Relaxed surfaces of HfO2 (P42/nmc)

Miller indices refer to the conventional cell with roughly a = 3.6 Å, c = 5.2 Å. A slab's termination, or an adsorbate's site, needn't be the most stable one. Unless it was free, the lattice is the bulk crystal's, which may come from another functional.

A (214) slab (22 Hf and 44 O atoms), relaxed in r2SCAN+rVV10 with the first 24 atoms held:
66
Lattice="7.98 0 0 3.192 8.2184 0 0 0 25.5535" pbc="T T F"
O 8.379 2.177 10.811
O 9.975 6.286 10.811
Hf 10.773 8.173 11.018
Hf 3.591 4.684 11.52
O 2.793 2.462 11.727
O 4.389 6.571 11.727
O 5.187 3.417 11.817
O 6.783 7.526 11.817
Hf 4.389 1.195 12.023
Hf 8.379 5.924 12.525
O 7.581 3.702 12.732
O 9.177 7.811 12.732
O 0.399 0.547 12.822
O 1.995 4.656 12.822
Hf 1.197 2.434 13.028
Hf 5.187 7.163 13.531
O 2.793 0.832 13.737
O 4.389 4.942 13.737
O 5.187 1.787 13.827
O 6.783 5.896 13.827
Hf 5.985 3.674 14.033
Hf 6.783 0.185 14.536
O 7.581 2.072 14.742
O 9.177 6.181 14.742
O 1.21 1.224 7.425
O 4.965 6.19 7.39
Hf 3.573 7.678 7.558
O 6.505 0.243 7.707
O 3.543 2.514 7.719
O 2.504 5.759 7.733
Hf 4.214 4.471 8.192
Hf 4.944 1.114 8.544
O 5.736 2.979 8.774
O 8.308 3.772 8.788
O 7.676 7.068 8.786
Hf 1.82 2.237 8.989
Hf 9.048 5.576 9.084
O 4.066 7.846 9.501
O 3.223 0.855 9.743
O 2.761 4.072 9.672
O 5.085 5.146 9.858
Hf 6.048 6.96 10.01
Hf 6.814 3.439 10.424
O 5.87 1.031 10.505
O 7.496 5.349 10.718
O 2.08 3.009 14.836
O 3.706 7.327 15.048
Hf 2.762 4.919 15.129
Hf 3.528 1.398 15.544
O 4.491 3.212 15.695
O 6.353 7.504 15.811
O 6.815 4.286 15.881
O 5.51 0.512 16.052
Hf 8.508 2.782 16.47
Hf 7.756 6.121 16.565
O 1.9 1.29 16.767
O 9.248 4.586 16.766
O 3.84 5.379 16.78
Hf 4.632 7.244 17.01
Hf 5.362 3.887 17.361
O 7.072 2.599 17.82
O 6.033 5.844 17.835
O 11.051 8.116 17.846
Hf 6.003 0.68 17.996
O 8.366 7.135 18.129
O 4.611 2.169 18.164
